Relaxed structures: P21/c Ca3WO6(001) on P42/nmc HfO2(001)

2 cells of Ca3WO6(001) on 5 of HfO2(001), with [110] along [120]; the film is strained by +2.1% and −3.0% in the plane and +0.5% along its normal. The learned potential PET-MAD placed the film on the substrate, for up to three pairs of terminations. DFT then relaxed up to 6 Å on each side of the interface, with the rest of the substrate held and the rest of the film rigid, and the same atoms of each slab alone.

The interface (30 Ca, 35 Hf, 130 O and 10 W atoms), relaxed in r2SCAN+rVV10:
205
Lattice="3.5642 7.1284 0 -7.1284 3.5642 0 0 0 51.2" pbc="T T F"
O -5.373 3.572 6.537
O -1.809 3.572 6.537
O 1.755 3.572 6.537
O -1.809 7.136 6.537
O 1.755 7.136 6.537
Hf -1.805 1.789 7.481
Hf -5.369 5.354 7.481
Hf -1.805 5.354 7.481
Hf 1.76 5.354 7.481
Hf -1.805 8.918 7.481
O -0.022 1.791 8.415
O -3.586 5.355 8.415
O -0.022 5.355 8.415
O -3.586 8.92 8.415
O -0.022 8.92 8.415
O -5.367 3.571 9.146
O -1.803 3.571 9.146
O 1.761 3.571 9.146
O -1.803 7.135 9.146
O 1.761 7.135 9.146
Hf -3.588 3.565 10.119
Hf -0.024 3.565 10.119
Hf -3.588 7.129 10.119
Hf -0.024 7.129 10.119
Hf 3.541 7.129 10.119
O -0.004 1.783 11.118
O -3.569 5.347 11.118
O -0.004 5.347 11.118
O -3.569 8.911 11.118
O -0.004 8.911 11.118
O -5.345 3.564 11.716
O -1.78 3.564 11.716
O -5.345 7.129 11.716
O -1.78 7.129 11.716
O 1.784 7.129 11.716
Hf -1.782 1.782 12.729
Hf -5.346 5.346 12.729
Hf -1.782 5.346 12.729
Hf 1.782 5.346 12.729
Hf -1.782 8.911 12.729
O -3.564 1.782 13.768
O 0 1.782 13.768
O -3.564 5.346 13.768
O 0 5.346 13.768
O -3.564 8.911 13.768
O -5.346 3.564 14.267
O -1.782 3.564 14.267
O 1.782 3.564 14.267
O -1.782 7.128 14.267
O 1.782 7.128 14.267
Hf 0 0 15.305
Hf -3.564 3.564 15.305
Hf 0 3.564 15.305
Hf -3.564 7.128 15.305
Hf 0 7.128 15.305
O -3.564 1.782 16.344
O 0 1.782 16.344
O -3.564 5.346 16.344
O 0 5.346 16.344
O -3.564 8.911 16.344
O -5.346 3.564 16.843
O -1.782 3.564 16.843
O 1.782 3.564 16.843
O -1.782 7.128 16.843
O 1.782 7.128 16.843
Hf -1.782 1.782 17.881
Hf -5.346 5.346 17.881
Hf -1.782 5.346 17.881
Hf 1.782 5.346 17.881
Hf -1.782 8.911 17.881
O -3.581 5.536 18.833
O -0.018 1.846 18.918
O -0.005 5.375 18.921
O -3.544 8.895 18.885
O 0.024 8.884 18.951
O -1.856 3.611 19.432
O 1.713 3.638 19.438
O 1.853 7.104 19.432
O -5.296 3.606 19.458
O -1.757 7.134 19.566
Hf -3.633 7.116 20.381
Hf 0.085 7.106 20.44
Hf -0.089 3.55 20.453
Hf -3.504 10.651 20.522
Hf -3.583 3.363 20.61
O -3.421 5.359 21.43
O -3.449 8.851 21.445
O 0.159 1.786 21.475
O -0.33 8.712 21.519
O -0.176 5.378 21.561
O -1.802 3.36 21.991
O -5.317 7.176 22.035
O 1.875 7.223 22.026
O -5.257 3.499 22.109
Hf -5.092 5.327 22.858
Hf 1.801 5.426 22.908
Hf -1.378 1.856 23.311
Hf -1.613 5.066 23.3
O -1.8 7.048 23.436
Hf -1.709 8.97 23.487
O -3.756 9.01 24.027
O 0.508 1.52 24.09
O -3.198 1.631 24.11
O -3.594 4.914 24.059
O 0.33 5.513 24.209
O -1.26 3.486 24.531
O -1.681 9.317 25.575
Ca -3.135 3.421 25.724
Ca -0.333 7.145 25.663
O 2.418 7.499 26.117
Ca -6.206 5.108 26.249
Ca -3.905 8.84 26.198
O -2.334 5.917 26.315
O -4.853 6.991 27.157
O -2.857 1.936 27.49
O -4.431 4.43 27.456
O 0.617 6.347 27.658
Ca 0.194 4.187 27.926
W -3.291 5.921 27.879
W 1.932 7.703 27.926
Ca -1.444 9.455 27.984
O -0.315 2.014 28.22
O -2.411 7.532 28.422
O -3.703 10.07 28.352
O -1.927 4.815 28.641
O -4.099 6.017 29.697
O 1.358 7.772 29.762
Ca -5.987 4.764 29.896
Ca -0.673 6.522 29.872
Ca -2.285 3.015 29.984
Ca -4.059 8.345 29.973
O -4.591 2.857 30.132
O 0.729 4.613 30.107
O -0.157 2.359 31.387
O -1.939 7.706 31.387
O -1.59 4.607 31.5
O -3.373 9.954 31.5
W 0.222 4.168 31.926
Ca -3.341 5.951 31.925
Ca 2.005 7.733 31.925
W -1.56 9.515 31.926
O -3.313 1.943 32.353
O -5.095 7.289 32.353
O -4.742 4.193 32.465
O 0.604 5.975 32.465
O -0.295 3.7 33.726
O -2.077 9.046 33.726
Ca -2.617 3.542 33.894
Ca -4.399 8.889 33.894
Ca -6.019 5.378 33.96
Ca -0.673 7.16 33.96
O -0.835 0.548 34.133
O -2.617 5.894 34.133
O -2.942 1.801 35.375
O -4.724 7.147 35.375
O -4.474 4.498 35.492
O 0.872 6.28 35.492
Ca 0.244 4.177 35.931
W -3.318 5.958 35.931
W 2.028 7.74 35.931
Ca -1.538 9.524 35.931
O -0.382 2.074 36.368
O -2.164 7.421 36.368
O -1.916 4.768 36.488
O -3.698 10.115 36.488
O -4.017 6.021 37.73
O 1.329 7.803 37.73
Ca -5.961 4.759 37.898
Ca -0.615 6.541 37.898
Ca -2.241 3.025 37.967
Ca -4.023 8.371 37.967
O -4.561 2.87 38.136
O 0.785 4.652 38.136
O -0.11 2.375 39.397
O -1.892 7.722 39.397
O -1.543 4.623 39.51
O -3.325 9.969 39.51
Ca -3.3 5.942 39.872
Ca 2.047 7.724 39.872
W 0.248 4.192 39.955
W -1.534 9.538 39.955
O -3.279 1.899 40.422
O -4.677 4.204 40.443
O 0.67 5.986 40.443
O -5.061 7.245 40.422
O -0.263 3.788 41.763
O -2.045 9.134 41.763
O -0.656 0.508 42.004
Ca -2.61 3.428 41.977
Ca -5.914 5.484 42.005
O -2.439 5.854 42.004
Ca -0.568 7.266 42.005
Ca -4.392 8.774 41.977
O -4.314 4.466 43.34
O 1.032 6.248 43.34
O -2.994 1.659 43.535
O -4.776 7.005 43.535
W -3.14 6.007 43.678
W 2.206 7.789 43.678
O -0.432 2.174 44.094
Ca 0.145 4.329 44.087
O -2.214 7.52 44.094
Ca -1.637 9.675 44.087
O -2.079 4.923 44.659
O 3.268 6.706 44.659

The strained slab of P21/c Ca3WO6(001) alone (30 Ca, 60 O and 10 W atoms), relaxed in r2SCAN+rVV10:
100
Lattice="3.5642 7.1284 0 -7.1284 3.5642 0 0 0 32" pbc="T T F"
O -0.209 3.686 6.565
O -1.986 9.033 6.565
Ca 0.796 1.79 6.925
Ca -2.325 3.594 6.889
O -2.836 5.838 6.879
Ca -0.984 7.136 6.924
O 2.509 7.618 6.88
Ca -4.102 8.939 6.89
O -2.936 1.903 8.268
O -4.72 7.248 8.265
O -4.697 4.571 8.371
O 0.647 6.354 8.373
Ca 0.241 4.188 8.7
W -3.418 5.931 8.703
W 1.929 7.712 8.704
Ca -1.54 9.535 8.701
O -0.359 1.997 9.08
O -2.011 4.658 9.136
O -2.143 7.345 9.08
O -3.793 10.003 9.135
O -4.006 5.994 10.538
O 1.342 7.775 10.539
Ca -2.291 3.006 10.735
Ca -5.979 4.755 10.674
Ca -0.633 6.537 10.673
Ca -4.073 8.353 10.735
O -4.601 2.853 10.914
O 0.745 4.635 10.914
O -0.152 2.357 12.17
O -1.934 7.704 12.17
O -1.585 4.605 12.283
O -3.367 9.951 12.283
W 0.227 4.166 12.709
Ca -3.336 5.949 12.709
Ca 2.01 7.731 12.709
W -1.555 9.513 12.709
O -3.307 1.94 13.136
O -5.09 7.287 13.136
O -4.737 4.191 13.248
O 0.609 5.973 13.248
O -0.29 3.698 14.509
O -2.072 9.044 14.509
Ca -2.612 3.54 14.677
Ca -6.014 5.376 14.743
Ca -0.668 7.158 14.743
Ca -4.394 8.886 14.677
O -0.83 0.546 14.916
O -2.612 5.892 14.916
O -2.937 1.798 16.158
O -4.719 7.145 16.158
O -4.469 4.496 16.275
O 0.877 6.278 16.275
Ca 0.249 4.175 16.714
W -3.313 5.956 16.714
W 2.034 7.738 16.714
Ca -1.533 9.522 16.714
O -0.377 2.072 17.151
O -2.159 7.418 17.151
O -1.911 4.766 17.271
O -3.693 10.113 17.271
O -4.012 6.019 18.513
O 1.335 7.801 18.513
Ca -5.956 4.757 18.681
Ca -0.61 6.539 18.681
Ca -2.236 3.023 18.75
Ca -4.018 8.369 18.75
O -4.556 2.868 18.919
O 0.791 4.65 18.919
O -0.105 2.373 20.18
O -1.887 7.72 20.18
O -1.538 4.621 20.293
O -3.32 9.967 20.293
W 0.253 4.19 20.738
Ca -3.294 5.94 20.655
Ca 2.052 7.722 20.655
W -1.529 9.536 20.738
O -3.273 1.897 21.205
O -4.671 4.202 21.226
O 0.675 5.984 21.226
O -5.055 7.243 21.205
O -0.258 3.786 22.546
O -2.04 9.132 22.546
O -0.651 0.506 22.787
Ca -2.604 3.426 22.76
Ca -5.909 5.482 22.788
O -2.433 5.852 22.787
Ca -0.563 7.264 22.788
Ca -4.387 8.772 22.76
O -4.309 4.464 24.123
O 1.038 6.246 24.123
O -2.989 1.657 24.318
O -4.771 7.003 24.318
W -3.135 6.005 24.462
W 2.212 7.787 24.462
O -0.427 2.172 24.877
Ca 0.15 4.327 24.87
O -2.209 7.518 24.877
Ca -1.632 9.673 24.87
O -2.074 4.921 25.442
O 3.273 6.704 25.442

The interface (30 Ca, 35 Hf, 130 O and 10 W atoms), relaxed in r2SCAN+rVV10:
205
Lattice="3.5642 7.1284 0 -7.1284 3.5642 0 0 0 51.2" pbc="T T F"
O -5.373 3.572 6.756
O -1.809 3.572 6.756
O 1.755 3.572 6.756
O -1.809 7.136 6.756
O 1.755 7.136 6.756
Hf -1.805 1.789 7.7
Hf -5.369 5.354 7.7
Hf -1.805 5.354 7.7
Hf 1.76 5.354 7.7
Hf -1.805 8.918 7.7
O -0.022 1.791 8.633
O -3.586 5.355 8.633
O -0.022 5.355 8.633
O -3.586 8.92 8.633
O -0.022 8.92 8.633
O -5.367 3.571 9.365
O -1.803 3.571 9.365
O 1.761 3.571 9.365
O -1.803 7.135 9.365
O 1.761 7.135 9.365
Hf -3.588 3.565 10.338
Hf -0.024 3.565 10.338
Hf -3.588 7.129 10.338
Hf -0.024 7.129 10.338
Hf 3.541 7.129 10.338
O -0.004 1.783 11.336
O -3.569 5.347 11.336
O -0.004 5.347 11.336
O -3.569 8.911 11.336
O -0.004 8.911 11.336
O -5.345 3.564 11.934
O -1.78 3.564 11.934
O -5.345 7.129 11.934
O -1.78 7.129 11.934
O 1.784 7.129 11.934
Hf -1.782 1.782 12.948
Hf -5.346 5.346 12.948
Hf -1.782 5.346 12.948
Hf 1.782 5.346 12.948
Hf -1.782 8.911 12.948
O -3.564 1.782 13.986
O 0 1.782 13.986
O -3.564 5.346 13.986
O 0 5.346 13.986
O -3.564 8.911 13.986
O -5.346 3.564 14.486
O -1.782 3.564 14.486
O 1.782 3.564 14.486
O -1.782 7.128 14.486
O 1.782 7.128 14.486
Hf 0 0 15.524
Hf -3.564 3.564 15.524
Hf 0 3.564 15.524
Hf -3.564 7.128 15.524
Hf 0 7.128 15.524
O -3.564 1.782 16.562
O 0 1.782 16.562
O -3.564 5.346 16.562
O 0 5.346 16.562
O -3.564 8.911 16.562
O -5.346 3.564 17.062
O -1.782 3.564 17.062
O 1.782 3.564 17.062
O -1.782 7.128 17.062
O 1.782 7.128 17.062
Hf -1.782 1.782 18.1
Hf -5.346 5.346 18.1
Hf -1.782 5.346 18.1
Hf 1.782 5.346 18.1
Hf -1.782 8.911 18.1
O 0.004 1.87 19.077
O 0.005 5.323 19.082
O -3.577 5.357 19.14
O -0.012 8.909 19.128
O -3.552 8.897 19.158
O -5.362 3.571 19.72
O -1.795 3.598 19.687
O -5.318 7.149 19.659
O 1.815 7.132 19.652
O -1.75 7.133 19.756
Hf 0.004 3.509 20.649
Hf -3.581 3.616 20.7
Hf -3.589 7.116 20.683
Hf 0.062 7.261 20.736
Hf -3.597 10.57 20.726
O -0.004 1.682 21.573
O -3.103 1.905 21.618
O 0.186 5.373 21.606
O -3.213 5.373 21.692
O -3.474 8.832 21.796
O -5.225 6.914 22.298
O 1.885 7.035 22.333
O -1.336 3.611 22.413
O -5.087 3.576 22.46
O -1.401 7.422 22.494
Hf -1.493 1.758 23.113
Hf -1.5 5.494 23.067
Hf 1.764 5.173 23.253
Hf -4.997 5.276 23.656
Hf -1.866 9.078 23.677
O 0.131 1.586 24.281
O -3.058 5.46 24.32
O 0.082 5.64 24.269
O -3.737 9.287 24.343
O -3.106 1.99 24.377
O -5.257 7.096 24.835
O -5.009 3.519 25.183
O -1.518 8.154 25.674
Ca -0.106 0.167 26.004
W -3.654 2.213 26.224
Ca -1.893 5.804 26.214
O -0.24 4.099 26.386
W 1.557 3.952 26.599
O -2.076 1.339 26.66
O -3.105 3.829 26.904
O 2.095 5.614 27.035
O -3.889 6.692 27.035
O -0.679 8.829 28.009
O 1.057 3.049 28.201
Ca -1.235 3.189 28.236
Ca -2.911 8.421 28.283
O -6.576 3.673 28.433
Ca -4.552 4.911 28.392
Ca 0.784 6.944 28.43
O -1.204 5.683 28.492
O -1.508 1.423 29.725
O -2.981 4.13 29.846
O 2.279 5.899 29.894
O -3.264 6.827 29.87
W -0.091 0.213 30.258
Ca -3.652 2.052 30.308
Ca 1.684 3.774 30.309
W -1.845 5.611 30.29
O -6.048 5.222 30.709
O -0.659 7.064 30.725
O -0.462 4.388 30.835
O -2.244 9.734 30.835
O -2.563 5.64 32.077
O 2.783 7.422 32.077
Ca -4.508 4.378 32.245
Ca 0.839 6.161 32.245
Ca -0.787 2.644 32.314
Ca -2.57 7.991 32.314
O -3.107 2.489 32.482
O -4.89 7.836 32.482
O -5.785 5.559 33.744
O -0.438 7.341 33.744
O -0.089 4.242 33.857
O -1.871 9.589 33.857
Ca -0.058 0.239 34.282
W -3.623 2.021 34.283
W 1.723 3.804 34.283
Ca -1.84 5.586 34.282
O -1.812 1.578 34.71
O -3.594 6.924 34.71
O -3.241 3.828 34.822
O 2.105 5.611 34.822
O 1.206 3.335 36.083
O -0.576 8.682 36.083
Ca -1.116 3.177 36.251
Ca -4.518 5.013 36.317
Ca 0.828 6.795 36.317
Ca -2.898 8.524 36.251
O -6.463 3.747 36.49
O -1.116 5.529 36.49
O -1.441 1.436 37.731
O -3.223 6.782 37.731
O -2.973 4.133 37.849
O 2.373 5.915 37.849
W -0.035 0.247 38.288
Ca -3.601 2.03 38.288
Ca 1.745 3.813 38.288
W -1.817 5.593 38.288
O -6.009 5.274 38.725
O -0.663 7.056 38.725
O -0.415 4.403 38.845
O -2.197 9.75 38.845
O -2.527 5.655 40.073
O 2.819 7.437 40.073
Ca -0.769 2.664 40.322
Ca -4.467 4.393 40.27
Ca 0.879 6.175 40.27
Ca -2.551 8.011 40.322
O -3.093 2.472 40.459
O -4.875 7.819 40.459
O -0.044 4.207 41.921
O -5.665 5.544 41.869
O -0.318 7.326 41.869
O -1.826 9.553 41.921
Ca -0.061 0.253 42.292
W -3.518 2.064 42.295
W 1.828 3.846 42.295
Ca -1.843 5.599 42.292
O -1.678 1.747 42.612
O -3.46 7.093 42.612
O -3.272 3.897 42.734
O 2.074 5.679 42.734
Ca -0.836 3.344 44.067
O 1.429 3.425 44.121
Ca -4.785 4.873 44.107
Ca 0.562 6.655 44.107
Ca -2.618 8.69 44.067
O -0.353 8.771 44.121
O -6.539 3.685 44.437
O -1.193 5.468 44.437

The strained slab of P21/c Ca3WO6(001) alone (30 Ca, 60 O and 10 W atoms), relaxed in r2SCAN+rVV10:
100
Lattice="3.5642 7.1284 0 -7.1284 3.5642 0 0 0 32" pbc="T T F"
O -5.766 5.812 6.574
O -0.42 7.594 6.574
Ca -0.062 0.433 7.141
O -0.079 4.419 7.14
Ca -1.844 5.779 7.141
O -1.861 9.766 7.14
W -3.781 1.972 7.552
W 1.565 3.754 7.552
O -3.065 3.751 7.705
O 2.282 5.533 7.705
O -1.919 1.443 7.887
O -3.701 6.789 7.887
Ca -1.247 3.215 9.23
O 1.096 3.218 9.226
Ca -4.436 4.943 9.248
Ca 0.911 6.725 9.248
Ca -3.029 8.561 9.23
O -0.686 8.564 9.226
O -6.529 3.823 9.473
O -1.183 5.605 9.473
O -1.491 1.438 10.776
O -2.992 4.104 10.805
O 2.354 5.886 10.805
O -3.273 6.784 10.776
W -0.069 0.264 11.28
W -1.851 5.61 11.28
Ca -3.628 2.005 11.359
Ca 1.719 3.788 11.359
O -0.469 4.387 11.846
O -6.054 5.259 11.773
O -0.707 7.041 11.773
O -2.252 9.733 11.846
O -2.57 5.639 13.088
O 2.776 7.421 13.088
Ca -0.795 2.644 13.325
Ca -4.515 4.378 13.256
Ca 0.832 6.16 13.256
Ca -2.577 7.99 13.325
O -3.114 2.489 13.493
O -4.897 7.835 13.493
O -5.792 5.558 14.755
O -0.445 7.34 14.755
O -0.096 4.242 14.868
O -1.879 9.588 14.868
Ca -0.065 0.239 15.294
W -3.63 2.021 15.295
W 1.716 3.803 15.295
Ca -1.847 5.585 15.294
O -1.819 1.577 15.721
O -3.601 6.923 15.721
O -3.248 3.828 15.834
O 2.098 5.61 15.834
O 1.199 3.334 17.094
O -0.583 8.681 17.094
Ca -1.123 3.176 17.262
Ca -4.525 5.012 17.328
Ca 0.821 6.794 17.328
Ca -2.905 8.523 17.262
O -6.47 3.747 17.502
O -1.123 5.529 17.502
O -1.448 1.435 18.743
O -3.23 6.781 18.743
O -2.98 4.132 18.861
O 2.366 5.915 18.861
W -0.042 0.246 19.299
Ca -3.608 2.03 19.299
Ca 1.738 3.812 19.299
W -1.824 5.593 19.299
O -6.016 5.273 19.737
O -0.67 7.055 19.737
O -0.422 4.403 19.856
O -2.204 9.749 19.856
O -2.534 5.654 21.084
O 2.812 7.436 21.084
Ca -0.776 2.664 21.333
Ca -4.474 4.392 21.281
Ca 0.872 6.174 21.281
Ca -2.558 8.01 21.333
O -3.1 2.471 21.47
O -4.882 7.818 21.47
O -0.051 4.206 22.932
O -5.672 5.543 22.88
O -0.325 7.326 22.88
O -1.833 9.553 22.932
Ca -0.068 0.252 23.303
W -3.525 2.063 23.306
W 1.821 3.845 23.306
Ca -1.85 5.598 23.303
O -1.685 1.746 23.623
O -3.467 7.092 23.623
O -3.279 3.896 23.745
O 2.067 5.678 23.745
Ca -0.843 3.343 25.078
O 1.422 3.424 25.133
Ca -4.792 4.872 25.119
Ca 0.555 6.654 25.119
Ca -2.625 8.69 25.078
O -0.36 8.77 25.133
O -6.546 3.685 25.448
O -1.2 5.467 25.448
